Relaxed structures from a DFT study of an adlayer of EtCp on Rh(211)

They can include metastable forms and reference structures, such as a clean host or a free molecule. Learned potentials proposed many of the starting structures, and made any amorphous part.

A slab (C21H27Rh72), relaxed in rev-vdW-DF2 with the first 36 atoms held:
120
Lattice="10.4379 0 0 -2.0876 10.227 0 0 0 27.5" pbc="T T F"
Rh 9.394 0.852 6
Rh 7.307 2.557 6
Rh 5.219 4.261 6
Rh 3.131 5.966 6
Rh 1.044 7.67 6
Rh -1.044 9.375 6
Rh 3.479 0 6.778
Rh 1.392 1.704 6.778
Rh -0.696 3.409 6.778
Rh 7.654 5.114 6.778
Rh 5.567 6.818 6.778
Rh 3.479 8.523 6.778
Rh 5.915 0.852 7.556
Rh 3.827 2.557 7.556
Rh 1.74 4.261 7.556
Rh -0.348 5.966 7.556
Rh 8.002 7.67 7.556
Rh 5.915 9.375 7.556
Rh 0 0 8.334
Rh 8.35 1.704 8.334
Rh 6.263 3.409 8.334
Rh 4.175 5.114 8.334
Rh 2.088 6.818 8.334
Rh 0 8.523 8.334
Rh 2.436 0.852 9.112
Rh 0.348 2.557 9.112
Rh 8.698 4.261 9.112
Rh 6.611 5.966 9.112
Rh 4.523 7.67 9.112
Rh 2.436 9.375 9.112
Rh 6.959 0 9.89
Rh 4.871 1.704 9.89
Rh 2.783 3.409 9.89
Rh 0.696 5.114 9.89
Rh -1.392 6.818 9.89
Rh 6.959 8.523 9.89
Rh 9.384 0.844 10.659
Rh 7.297 2.551 10.664
Rh 5.209 4.252 10.666
Rh 3.132 5.962 10.668
Rh 1.039 7.659 10.657
Rh -1.048 9.372 10.652
Rh 1.381 1.7 11.412
Rh 9.734 3.397 11.42
Rh 7.64 5.112 11.425
Rh 5.575 6.792 11.445
Rh 3.468 8.52 11.42
Rh 1.386 10.209 11.424
Rh 5.913 0.857 12.19
Rh 3.843 2.551 12.22
Rh 1.748 4.266 12.191
Rh -0.335 5.955 12.21
Rh 7.999 7.671 12.177
Rh 5.927 9.363 12.213
Rh 8.331 1.693 13.023
Rh 6.259 3.421 13.03
Rh 4.167 5.104 13.035
Rh 2.084 6.821 13.032
Rh -0.003 8.522 13.009
Rh 8.341 10.223 13.016
Rh 2.41 0.82 13.66
Rh 8.672 4.243 13.668
Rh 4.501 7.64 13.665
Rh 0.269 2.523 13.792
Rh 2.366 9.365 13.845
Rh 6.592 5.937 13.965
Rh -1.347 6.848 14.409
Rh 4.823 10.156 14.441
Rh 4.854 1.693 14.483
Rh 2.717 3.326 14.455
Rh 0.661 5.057 14.489
Rh 6.934 8.515 14.474
C 0.153 2.576 15.928
C 2.3 9.576 16.026
H 9.699 0.622 16.071
C 1.579 2.284 16.105
C 7.413 5.554 16.089
H 4.005 6.077 16.121
C 6.159 6.255 16.11
H 1.313 7.669 16.134
H 8.57 1.958 16.235
H 7.483 4.474 16.242
H 0.228 9.043 16.211
C 3.708 9.189 16.167
C 4.376 0.807 16.344
H 1.887 1.252 16.26
C 0.022 4.017 16.252
H 4.878 4.568 16.252
H 3.975 8.147 16.327
C 8.51 6.5 16.366
C 6.48 7.686 16.367
C 6.6 0.1 16.529
C 9.58 1.623 16.524
C 2.284 3.461 16.54
C 7.905 7.814 16.489
C 5.716 1.253 16.574
H 9.519 4.387 16.647
C 1.308 4.553 16.589
C 4.888 5.614 16.598
C 1.207 8.678 16.57
H 3.533 1.276 16.84
H -1.038 6.241 16.942
H 5.805 8.322 16.933
H 8.413 8.663 16.946
H 7.563 0.065 17.035
H 5.992 2.204 17.031
H 3.219 3.465 17.1
H 1.489 5.487 17.124
C 9.713 1.544 18.054
C 4.773 5.688 18.129
C 1.219 8.6 18.105
H 0.268 1.165 18.346
H 8.959 0.872 18.493
H 9.587 2.535 18.519
H 3.845 5.213 18.482
H 4.765 6.731 18.483
H 0.408 7.949 18.47
H 2.173 8.192 18.474
H 5.622 5.181 18.613
H 1.083 9.593 18.561

A slab (C21H27Rh72), relaxed in rev-vdW-DF2 with the first 36 atoms held:
120
Lattice="10.4379 0 0 -2.0876 10.227 0 0 0 27.5" pbc="T T F"
Rh 9.394 0.852 6
Rh 7.307 2.557 6
Rh 5.219 4.261 6
Rh 3.131 5.966 6
Rh 1.044 7.67 6
Rh -1.044 9.375 6
Rh 3.479 0 6.778
Rh 1.392 1.704 6.778
Rh -0.696 3.409 6.778
Rh 7.654 5.114 6.778
Rh 5.567 6.818 6.778
Rh 3.479 8.523 6.778
Rh 5.915 0.852 7.556
Rh 3.827 2.557 7.556
Rh 1.74 4.261 7.556
Rh -0.348 5.966 7.556
Rh 8.002 7.67 7.556
Rh 5.915 9.375 7.556
Rh 0 0 8.334
Rh 8.35 1.704 8.334
Rh 6.263 3.409 8.334
Rh 4.175 5.114 8.334
Rh 2.088 6.818 8.334
Rh 0 8.523 8.334
Rh 2.436 0.852 9.112
Rh 0.348 2.557 9.112
Rh 8.698 4.261 9.112
Rh 6.611 5.966 9.112
Rh 4.523 7.67 9.112
Rh 2.436 9.375 9.112
Rh 6.959 0 9.89
Rh 4.871 1.704 9.89
Rh 2.783 3.409 9.89
Rh 0.696 5.114 9.89
Rh -1.392 6.818 9.89
Rh 6.959 8.523 9.89
Rh 9.387 0.843 10.659
Rh 7.304 2.555 10.658
Rh 5.212 4.252 10.659
Rh 3.129 5.965 10.658
Rh 1.037 7.661 10.659
Rh -1.046 9.373 10.658
Rh 1.376 1.699 11.425
Rh 9.743 3.384 11.447
Rh 7.638 5.108 11.425
Rh 5.568 6.793 11.447
Rh 3.463 8.517 11.426
Rh 1.393 10.202 11.447
Rh 5.907 0.857 12.181
Rh 3.834 2.543 12.2
Rh 1.732 4.266 12.181
Rh -0.342 5.952 12.2
Rh 7.995 7.675 12.181
Rh 5.921 9.361 12.2
Rh 8.344 1.696 13.008
Rh 6.25 3.398 13.031
Rh 4.169 5.104 13.008
Rh 2.075 6.807 13.031
Rh -0.006 8.514 13.008
Rh 8.338 10.216 13.031
Rh 2.406 0.833 13.669
Rh 8.669 4.242 13.669
Rh 4.493 7.651 13.669
Rh 0.305 2.511 13.923
Rh 6.568 5.92 13.925
Rh 2.393 9.329 13.925
Rh 6.958 0.029 14.412
Rh 2.783 3.438 14.412
Rh -1.392 6.847 14.412
Rh 4.809 1.672 14.496
Rh 0.633 5.08 14.497
Rh 6.896 8.489 14.496
C -0.194 2.691 16.041
C 6.065 6.102 16.041
C 1.89 9.516 16.043
H 9.117 0.878 16.124
C 1.142 2.161 16.058
H 8.126 2.33 16.115
H 4.931 4.295 16.124
C 7.398 5.566 16.057
H 3.945 5.749 16.115
H 0.754 7.71 16.125
C 3.222 8.978 16.059
H -0.231 9.165 16.108
H 1.343 1.098 16.206
H 7.596 4.504 16.206
H 3.419 7.915 16.208
C 4.113 0.739 16.321
C -0.066 4.141 16.319
C 6.198 7.552 16.32
C 2.098 3.232 16.372
C 8.36 6.635 16.37
C 4.185 10.046 16.371
C 5.496 1.05 16.523
C 9.058 1.904 16.53
C 1.315 4.459 16.524
C 4.875 5.321 16.53
C 7.581 7.865 16.523
C 0.697 8.737 16.529
H 3.302 1.279 16.795
H -0.882 4.677 16.79
H 5.385 8.091 16.792
H 2.991 3.072 16.981
H -1.187 6.471 16.98
H 5.077 9.882 16.979
H 5.873 1.926 17.053
H 1.687 5.337 17.056
H 7.957 8.741 17.055
C 8.999 1.872 18.066
C 4.816 5.289 18.065
C 0.63 8.709 18.064
H 8.132 1.291 18.417
H 3.946 4.712 18.416
H -0.241 8.133 18.411
H 9.909 1.413 18.485
H 8.915 2.886 18.487
H 5.723 4.824 18.485
H 4.737 6.303 18.486
H 1.535 8.246 18.489
H 0.548 9.725 18.482

A slab (C21H27Rh72), relaxed in rev-vdW-DF2 with the first 36 atoms held:
120
Lattice="10.4379 0 0 -2.0876 10.227 0 0 0 27.5" pbc="T T F"
Rh 9.394 0.852 6
Rh 7.307 2.557 6
Rh 5.219 4.261 6
Rh 3.131 5.966 6
Rh 1.044 7.67 6
Rh -1.044 9.375 6
Rh 3.479 0 6.778
Rh 1.392 1.704 6.778
Rh -0.696 3.409 6.778
Rh 7.654 5.114 6.778
Rh 5.567 6.818 6.778
Rh 3.479 8.523 6.778
Rh 5.915 0.852 7.556
Rh 3.827 2.557 7.556
Rh 1.74 4.261 7.556
Rh -0.348 5.966 7.556
Rh 8.002 7.67 7.556
Rh 5.915 9.375 7.556
Rh 0 0 8.334
Rh 8.35 1.704 8.334
Rh 6.263 3.409 8.334
Rh 4.175 5.114 8.334
Rh 2.088 6.818 8.334
Rh 0 8.523 8.334
Rh 2.436 0.852 9.112
Rh 0.348 2.557 9.112
Rh 8.698 4.261 9.112
Rh 6.611 5.966 9.112
Rh 4.523 7.67 9.112
Rh 2.436 9.375 9.112
Rh 6.959 0 9.89
Rh 4.871 1.704 9.89
Rh 2.783 3.409 9.89
Rh 0.696 5.114 9.89
Rh -1.392 6.818 9.89
Rh 6.959 8.523 9.89
Rh 9.392 0.853 10.658
Rh 7.298 2.55 10.66
Rh 5.216 4.258 10.669
Rh 3.125 5.952 10.666
Rh 1.044 7.661 10.653
Rh -1.052 9.367 10.654
Rh 1.388 1.693 11.415
Rh 9.715 3.408 11.446
Rh 7.655 5.099 11.429
Rh 5.543 6.818 11.447
Rh 3.477 8.506 11.42
Rh 1.379 10.214 11.422
Rh 5.901 0.863 12.205
Rh 3.831 2.561 12.193
Rh 1.732 4.268 12.219
Rh -0.341 5.954 12.179
Rh 7.983 7.677 12.203
Rh 5.917 9.374 12.178
Rh 8.344 1.706 13.016
Rh 6.265 3.405 13.037
Rh 4.166 5.097 13.032
Rh 2.087 6.806 13.024
Rh -0.002 8.509 12.999
Rh 8.341 10.215 13.023
Rh 0.319 2.524 13.662
Rh 6.598 5.939 13.674
Rh 2.423 9.34 13.664
Rh 2.421 0.764 13.797
Rh 4.488 7.626 13.922
Rh 8.678 4.233 13.961
Rh 6.981 0.028 14.408
Rh -1.362 6.853 14.402
Rh 4.831 1.648 14.488
Rh 2.72 3.311 14.461
Rh 0.699 5.069 14.49
Rh 6.933 8.472 14.491
C 2.525 0.615 15.94
C 4.764 7.209 16.041
C 3.925 8.375 16.041
H 9.233 1.722 16.149
C 1.954 1.952 16.126
C 9.054 3.869 16.115
C 8.187 5.015 16.107
H 0.203 8.722 16.139
H -1.314 9.601 16.051
H 7.588 2.32 16.19
H 4.896 5.063 16.151
H 3.264 5.707 16.196
H 2.843 8.306 16.18
C 3.967 0.78 16.255
H 0.885 2.061 16.293
H 7.109 4.94 16.263
C 6.139 7.682 16.322
C -0.013 4.388 16.38
C 8.973 6.23 16.376
C 4.73 9.565 16.362
C 2.97 2.881 16.54
C -0.078 5.813 16.507
C 6.109 9.104 16.511
C -0.3 9.64 16.49
C 4.236 2.148 16.586
C 8.599 2.513 16.589
C 4.287 5.884 16.568
H 2.447 10.17 16.646
H 6.836 7.025 16.829
H 0.726 3.804 16.919
H 6.437 0.168 16.963
H 0.687 6.433 16.974
H 8.602 7.079 16.951
H 6.874 9.684 17.028
H 5.116 2.513 17.12
H 2.79 3.796 17.1
C -0.381 9.658 18.024
C 8.601 2.414 18.122
C 4.327 5.865 18.105
H 1.165 0.32 18.384
H -0.906 8.768 18.403
H 8.248 1.425 18.453
H 9.611 2.566 18.536
H 3.989 4.898 18.507
H 5.347 6.04 18.481
H 3.68 6.652 18.524
H 0.622 9.674 18.48
H 7.942 3.176 18.566

A slab (C21H27Rh72), relaxed in rev-vdW-DF2 with the first 36 atoms held:
120
Lattice="10.4379 0 0 -2.0876 10.227 0 0 0 27.5" pbc="T T F"
Rh 9.394 0.852 6
Rh 7.307 2.557 6
Rh 5.219 4.261 6
Rh 3.131 5.966 6
Rh 1.044 7.67 6
Rh -1.044 9.375 6
Rh 3.479 0 6.778
Rh 1.392 1.704 6.778
Rh -0.696 3.409 6.778
Rh 7.654 5.114 6.778
Rh 5.567 6.818 6.778
Rh 3.479 8.523 6.778
Rh 5.915 0.852 7.556
Rh 3.827 2.557 7.556
Rh 1.74 4.261 7.556
Rh -0.348 5.966 7.556
Rh 8.002 7.67 7.556
Rh 5.915 9.375 7.556
Rh 0 0 8.334
Rh 8.35 1.704 8.334
Rh 6.263 3.409 8.334
Rh 4.175 5.114 8.334
Rh 2.088 6.818 8.334
Rh 0 8.523 8.334
Rh 2.436 0.852 9.112
Rh 0.348 2.557 9.112
Rh 8.698 4.261 9.112
Rh 6.611 5.966 9.112
Rh 4.523 7.67 9.112
Rh 2.436 9.375 9.112
Rh 6.959 0 9.89
Rh 4.871 1.704 9.89
Rh 2.783 3.409 9.89
Rh 0.696 5.114 9.89
Rh -1.392 6.818 9.89
Rh 6.959 8.523 9.89
Rh 9.393 0.85 10.658
Rh 7.299 2.549 10.659
Rh 5.218 4.259 10.658
Rh 3.124 5.958 10.659
Rh 1.043 7.668 10.658
Rh -1.051 9.367 10.659
Rh 1.389 1.688 11.425
Rh 9.717 3.405 11.447
Rh 7.652 5.097 11.425
Rh 5.542 6.814 11.447
Rh 3.477 8.506 11.425
Rh 1.367 10.223 11.447
Rh 5.9 0.857 12.2
Rh 3.833 2.55 12.181
Rh 1.725 4.266 12.201
Rh -0.342 5.96 12.181
Rh 7.987 7.675 12.201
Rh 5.921 9.369 12.181
Rh 8.343 1.697 13.008
Rh 6.255 3.396 13.031
Rh 4.168 5.106 13.008
Rh 2.079 6.805 13.031
Rh -0.007 8.515 13.008
Rh 8.342 10.214 13.031
Rh 0.335 2.525 13.669
Rh 6.597 5.934 13.669
Rh 2.422 9.343 13.669
Rh 2.4 0.803 13.925
Rh 8.664 4.212 13.921
Rh 4.489 7.621 13.922
Rh 6.987 0.007 14.413
Rh 2.811 3.416 14.412
Rh -1.363 6.826 14.412
Rh 4.85 1.639 14.496
Rh 0.675 5.047 14.497
Rh 6.939 8.457 14.497
C 2.681 0.351 16.042
C 8.937 3.764 16.038
C 4.766 7.172 16.04
C 1.887 1.548 16.059
H 9.018 1.618 16.116
H 7.395 2.288 16.11
H 4.845 5.027 16.107
C 8.148 4.965 16.058
H 3.223 5.699 16.117
H 0.678 8.432 16.108
C 3.975 8.373 16.06
H -0.946 9.101 16.121
H 0.806 1.528 16.207
H 7.067 4.948 16.204
H 2.894 8.355 16.206
C 4.074 0.773 16.321
C -0.107 4.18 16.319
C 6.16 7.591 16.32
C 2.74 2.705 16.371
C 9.005 6.117 16.373
C 4.832 9.526 16.374
C 4.101 2.191 16.523
C 8.407 2.442 16.526
C -0.073 5.596 16.525
C 4.238 5.849 16.526
C 6.192 9.007 16.525
C 0.07 9.253 16.528
H 4.765 0.087 16.795
H 0.581 3.489 16.791
H 6.848 6.901 16.794
H 6.582 0.143 16.98
H 2.4 3.547 16.977
H 8.67 6.962 16.979
H 4.884 2.736 17.054
H 0.711 6.136 17.057
H 6.976 9.549 17.057
C 8.373 2.381 18.061
C 4.216 5.78 18.061
C 0.053 9.184 18.063
H 7.985 1.413 18.412
H 3.83 4.809 18.408
H -0.338 8.216 18.412
H 9.379 2.515 18.491
H 7.728 3.175 18.471
H 5.224 5.91 18.484
H 3.574 6.571 18.481
H 1.064 9.308 18.481
H -0.582 9.978 18.487

A slab (C28H36Rh72), relaxed in rev-vdW-DF2 with the first 36 atoms held:
136
Lattice="10.4379 0 0 -2.0876 10.227 0 0 0 27.5" pbc="T T F"
Rh 9.394 0.852 6
Rh 7.307 2.557 6
Rh 5.219 4.261 6
Rh 3.131 5.966 6
Rh 1.044 7.67 6
Rh -1.044 9.375 6
Rh 3.479 0 6.778
Rh 1.392 1.704 6.778
Rh -0.696 3.409 6.778
Rh 7.654 5.114 6.778
Rh 5.567 6.818 6.778
Rh 3.479 8.523 6.778
Rh 5.915 0.852 7.556
Rh 3.827 2.557 7.556
Rh 1.74 4.261 7.556
Rh -0.348 5.966 7.556
Rh 8.002 7.67 7.556
Rh 5.915 9.375 7.556
Rh 0 0 8.334
Rh 8.35 1.704 8.334
Rh 6.263 3.409 8.334
Rh 4.175 5.114 8.334
Rh 2.088 6.818 8.334
Rh 0 8.523 8.334
Rh 2.436 0.852 9.112
Rh 0.348 2.557 9.112
Rh 8.698 4.261 9.112
Rh 6.611 5.966 9.112
Rh 4.523 7.67 9.112
Rh 2.436 9.375 9.112
Rh 6.959 0 9.89
Rh 4.871 1.704 9.89
Rh 2.783 3.409 9.89
Rh 0.696 5.114 9.89
Rh -1.392 6.818 9.89
Rh 6.959 8.523 9.89
Rh 9.386 0.836 10.649
Rh 7.304 2.553 10.633
Rh 5.217 4.256 10.621
Rh 3.117 5.966 10.634
Rh 1.031 7.678 10.656
Rh -1.051 9.358 10.671
Rh 1.384 1.695 11.43
Rh 9.734 3.398 11.42
Rh 7.647 5.095 11.405
Rh 5.553 6.811 11.392
Rh 3.447 8.532 11.433
Rh 1.376 10.214 11.428
Rh 5.914 0.832 12.236
Rh 3.829 2.549 12.218
Rh 1.756 4.242 12.186
Rh -0.352 5.963 12.185
Rh 8.013 7.664 12.223
Rh 5.917 9.364 12.222
Rh 10.409 0.03 12.981
Rh 8.328 1.669 12.961
Rh 6.245 3.395 12.963
Rh 4.173 5.133 12.958
Rh 2.09 6.816 12.984
Rh -0.019 8.498 13.117
Rh 6.587 5.959 13.652
Rh 4.498 7.632 13.667
Rh 2.398 0.888 13.79
Rh 0.336 2.593 13.767
Rh 8.612 4.215 13.754
Rh 2.4 9.355 13.913
Rh 0.725 5.111 14.407
Rh 4.913 1.779 14.494
Rh 2.881 3.534 14.518
Rh 6.928 8.462 14.512
Rh 4.881 10.16 14.54
Rh 9.002 6.67 14.641
C -0.078 8.573 15.242
H 5.019 4.874 15.436
C -0.556 9.961 15.44
H 8.133 2.15 15.554
C 8.688 3.088 15.61
C 1.367 8.567 15.648
H -1.61 10.188 15.597
C -0.305 3.142 15.823
C 2.613 0.541 15.893
C 4.521 4.035 15.937
C 8.125 4.381 15.872
H -0.688 7.826 15.873
C 1.723 9.925 15.971
H 7.074 4.563 16.088
H 1.289 6.512 16.103
H 2.924 7.105 16.091
H 0.254 2.3 16.243
C -0.008 4.522 16.267
C 5.234 2.838 16.39
H 6.321 2.766 16.358
C 9.157 5.299 16.369
C 1.906 7.38 16.407
C 5.957 8.056 16.363
C 4.811 8.983 16.354
H 2.514 1.469 16.451
H 5.836 6.979 16.508
H 3.802 8.629 16.492
H 2.54 10.18 16.64
C 3.325 4.148 16.707
C 7.365 0.03 16.833
H 2.752 5.065 16.799
C 7.087 8.823 16.827
H 0.758 4.669 17.033
H 8.044 8.418 17.144
H 6.731 0.834 17.206
C 6.656 10.133 17.166
C 4.499 2.364 17.546
H 7.857 6.453 17.637
C 3.354 3.116 17.728
C 8.848 5.979 17.696
H 0.145 0.785 17.837
H 9.181 1.88 17.885
H -0.861 6.777 17.908
C 1.838 7.574 17.93
C 9.502 0.84 18.052
H 4.79 1.514 18.164
H 0.852 7.958 18.239
H 1.319 2.821 18.308
H 2.593 8.296 18.279
H 2.016 6.625 18.461
H 8.094 4.184 18.692
C 2.31 2.932 18.788
C 8.838 4.978 18.864
H -0.617 4.499 18.995
H 2.567 0.799 19.162
H 2.232 3.864 19.381
C 9.272 0.486 19.534
C 2.557 1.748 19.721
H 8.201 0.529 19.781
H 8.579 5.484 19.807
H 7.542 9.696 19.756
H 9.804 1.192 20.189
H 3.524 1.843 20.238
H 1.772 1.68 20.487

A slab (C28H36Rh72), relaxed in rev-vdW-DF2 with the first 36 atoms held:
136
Lattice="10.4379 0 0 -2.0876 10.227 0 0 0 27.5" pbc="T T F"
Rh 9.394 0.852 6
Rh 7.307 2.557 6
Rh 5.219 4.261 6
Rh 3.131 5.966 6
Rh 1.044 7.67 6
Rh -1.044 9.375 6
Rh 3.479 0 6.778
Rh 1.392 1.704 6.778
Rh -0.696 3.409 6.778
Rh 7.654 5.114 6.778
Rh 5.567 6.818 6.778
Rh 3.479 8.523 6.778
Rh 5.915 0.852 7.556
Rh 3.827 2.557 7.556
Rh 1.74 4.261 7.556
Rh -0.348 5.966 7.556
Rh 8.002 7.67 7.556
Rh 5.915 9.375 7.556
Rh 0 0 8.334
Rh 8.35 1.704 8.334
Rh 6.263 3.409 8.334
Rh 4.175 5.114 8.334
Rh 2.088 6.818 8.334
Rh 0 8.523 8.334
Rh 2.436 0.852 9.112
Rh 0.348 2.557 9.112
Rh 8.698 4.261 9.112
Rh 6.611 5.966 9.112
Rh 4.523 7.67 9.112
Rh 2.436 9.375 9.112
Rh 6.959 0 9.89
Rh 4.871 1.704 9.89
Rh 2.783 3.409 9.89
Rh 0.696 5.114 9.89
Rh -1.392 6.818 9.89
Rh 6.959 8.523 9.89
Rh 9.386 0.836 10.649
Rh 7.304 2.553 10.633
Rh 5.217 4.256 10.621
Rh 3.117 5.967 10.634
Rh 1.031 7.678 10.656
Rh -1.051 9.358 10.671
Rh 1.383 1.696 11.43
Rh 9.733 3.398 11.419
Rh 7.647 5.095 11.405
Rh 5.552 6.812 11.392
Rh 3.447 8.532 11.433
Rh 1.376 10.214 11.428
Rh 5.913 0.832 12.236
Rh 3.829 2.549 12.218
Rh 1.756 4.242 12.186
Rh -0.353 5.964 12.185
Rh 8.012 7.664 12.223
Rh 5.917 9.364 12.222
Rh 10.408 0.03 12.981
Rh 8.327 1.669 12.961
Rh 6.244 3.395 12.963
Rh 4.172 5.134 12.958
Rh 2.09 6.816 12.984
Rh -0.02 8.498 13.116
Rh 6.586 5.96 13.652
Rh 4.498 7.632 13.667
Rh 2.398 0.888 13.79
Rh 0.336 2.593 13.767
Rh 8.611 4.216 13.753
Rh 2.399 9.355 13.914
Rh 0.724 5.111 14.407
Rh 4.912 1.779 14.494
Rh 2.881 3.534 14.518
Rh 6.927 8.462 14.513
Rh 4.88 10.16 14.54
Rh 9.001 6.671 14.642
C -0.08 8.574 15.242
H 5.017 4.875 15.435
C -0.558 9.962 15.44
H 8.13 2.151 15.553
C 8.686 3.09 15.608
C 1.365 8.567 15.648
H -1.611 10.189 15.597
C -0.307 3.144 15.823
C 2.611 0.542 15.893
C 4.519 4.037 15.937
C 8.123 4.382 15.87
H -0.691 7.827 15.873
C 1.721 9.926 15.972
H 7.071 4.564 16.085
H 1.287 6.512 16.103
H 2.922 7.105 16.093
H 0.251 2.301 16.242
C -0.01 4.523 16.267
C 5.23 2.839 16.39
H 6.317 2.766 16.358
C 9.154 5.3 16.369
C 1.903 7.38 16.408
C 5.956 8.058 16.364
C 4.809 8.983 16.354
H 2.513 1.47 16.451
H 5.836 6.981 16.509
H 3.8 8.628 16.492
H 2.538 10.18 16.641
C 3.323 4.151 16.707
C 7.36 0.031 16.833
H 2.75 5.069 16.799
C 7.085 8.826 16.827
H 0.755 4.671 17.034
H 8.042 8.422 17.145
H 6.725 0.833 17.205
C 6.652 10.136 17.167
C 4.496 2.367 17.547
H 7.855 6.459 17.633
C 3.351 3.121 17.729
C 8.843 5.979 17.696
H 0.14 0.791 17.837
H 9.174 1.883 17.885
H -0.862 6.773 17.913
C 1.834 7.574 17.93
C 9.496 0.844 18.052
H 4.786 1.518 18.165
H 0.848 7.957 18.239
H 1.318 2.823 18.314
H 2.589 8.296 18.28
H 2.013 6.625 18.462
H 8.071 4.189 18.686
C 2.308 2.941 18.792
C 8.822 4.976 18.862
H -0.638 4.488 18.993
H 2.574 0.812 19.183
H 2.228 3.878 19.377
C 9.269 0.49 19.535
C 2.56 1.766 19.734
H 8.198 0.531 19.783
H 8.566 5.483 19.805
H 7.54 9.701 19.756
H 9.801 1.197 20.189
H 3.527 1.869 20.25
H 1.776 1.701 20.501

A slab (C28H36Rh72), relaxed in rev-vdW-DF2 with the first 36 atoms held:
136
Lattice="10.4379 0 0 -2.0876 10.227 0 0 0 27.5" pbc="T T F"
Rh 9.394 0.852 6
Rh 7.307 2.557 6
Rh 5.219 4.261 6
Rh 3.131 5.966 6
Rh 1.044 7.67 6
Rh -1.044 9.375 6
Rh 3.479 0 6.778
Rh 1.392 1.704 6.778
Rh -0.696 3.409 6.778
Rh 7.654 5.114 6.778
Rh 5.567 6.818 6.778
Rh 3.479 8.523 6.778
Rh 5.915 0.852 7.556
Rh 3.827 2.557 7.556
Rh 1.74 4.261 7.556
Rh -0.348 5.966 7.556
Rh 8.002 7.67 7.556
Rh 5.915 9.375 7.556
Rh 0 0 8.334
Rh 8.35 1.704 8.334
Rh 6.263 3.409 8.334
Rh 4.175 5.114 8.334
Rh 2.088 6.818 8.334
Rh 0 8.523 8.334
Rh 2.436 0.852 9.112
Rh 0.348 2.557 9.112
Rh 8.698 4.261 9.112
Rh 6.611 5.966 9.112
Rh 4.523 7.67 9.112
Rh 2.436 9.375 9.112
Rh 6.959 0 9.89
Rh 4.871 1.704 9.89
Rh 2.783 3.409 9.89
Rh 0.696 5.114 9.89
Rh -1.392 6.818 9.89
Rh 6.959 8.523 9.89
Rh 9.388 0.842 10.648
Rh 7.306 2.551 10.635
Rh 5.218 4.254 10.622
Rh 3.127 5.972 10.626
Rh 1.035 7.675 10.648
Rh -1.047 9.359 10.66
Rh 1.381 1.694 11.442
Rh 9.727 3.394 11.437
Rh 7.658 5.086 11.417
Rh 5.551 6.806 11.386
Rh 3.451 8.534 11.432
Rh 1.38 10.208 11.425
Rh 5.902 0.847 12.241
Rh 3.831 2.546 12.212
Rh 1.738 4.263 12.173
Rh -0.354 5.956 12.178
Rh 7.989 7.681 12.186
Rh 5.912 9.372 12.226
Rh 10.417 0.004 12.959
Rh 8.32 1.672 12.969
Rh 6.259 3.408 12.952
Rh 4.167 5.125 12.966
Rh 2.098 6.794 12.975
Rh 0.017 8.491 13.094
Rh 6.603 5.945 13.656
Rh 4.508 7.632 13.665
Rh 2.418 0.84 13.799
Rh 0.344 2.535 13.809
Rh 8.627 4.214 13.879
Rh 2.429 9.338 13.9
Rh 0.668 5.08 14.436
Rh 8.963 6.764 14.425
Rh 4.954 1.834 14.529
Rh 2.843 3.472 14.452
Rh 6.92 8.447 14.518
Rh 4.876 10.144 14.528
C 0.026 8.469 15.24
C -0.467 9.849 15.441
H 6.038 4.032 15.483
C 9.647 2.101 15.59
C 8.484 2.996 15.639
C 1.473 8.478 15.632
H -1.523 10.034 15.616
H 9.519 1.027 15.68
H 7.484 2.585 15.756
H 1.806 6.37 15.835
H -0.559 7.69 15.834
C 2.698 0.443 15.879
C 5.175 3.525 15.923
H 3.864 5.331 15.937
C 0.352 2.851 16.008
C 1.806 9.837 15.957
C 3.92 4.258 16.142
C 8.913 4.281 16.121
C -0.053 4.24 16.252
H 5.469 7.159 16.345
H 3.189 7.364 16.288
C 2.091 7.316 16.357
C 5.891 8.169 16.383
H 2.625 1.356 16.461
H 1.241 2.43 16.461
H 7.152 5.443 16.649
C 5.058 9.368 16.591
H 2.612 10.126 16.621
H 4.008 9.228 16.842
C 5.21 2.448 16.859
C 7.194 8.475 16.886
H 0.423 4.825 17.049
H 6.078 1.837 17.082
C 8.126 5.149 17.067
H 7.974 7.744 17.067
H 8.701 6.074 17.231
C 3.304 3.644 17.297
C 7.958 0.043 17.381
C 7.143 9.757 17.55
H 0.716 0.482 17.718
C 4.057 2.552 17.718
H 7.639 1.001 17.791
H 2.391 3.991 17.781
C 1.655 7.253 17.826
H 0.56 7.156 17.916
H 7.285 3.564 18.314
H 2.118 6.395 18.336
C 10.325 0.149 18.366
C 7.924 4.451 18.422
H 1.951 8.167 18.367
H 3.46 0.652 18.532
H 9.931 1.06 18.849
C 3.749 1.661 18.885
H 8.888 4.134 18.852
H -1.177 8.537 18.96
H 7.438 5.134 19.136
H 5.786 1.036 19.388
H 2.865 2.06 19.412
C -1.629 9.426 19.426
C 4.918 1.514 19.868
H -0.846 9.923 20.017
H 8.022 9.081 20.114
H 5.24 2.495 20.246
H 4.631 0.89 20.726
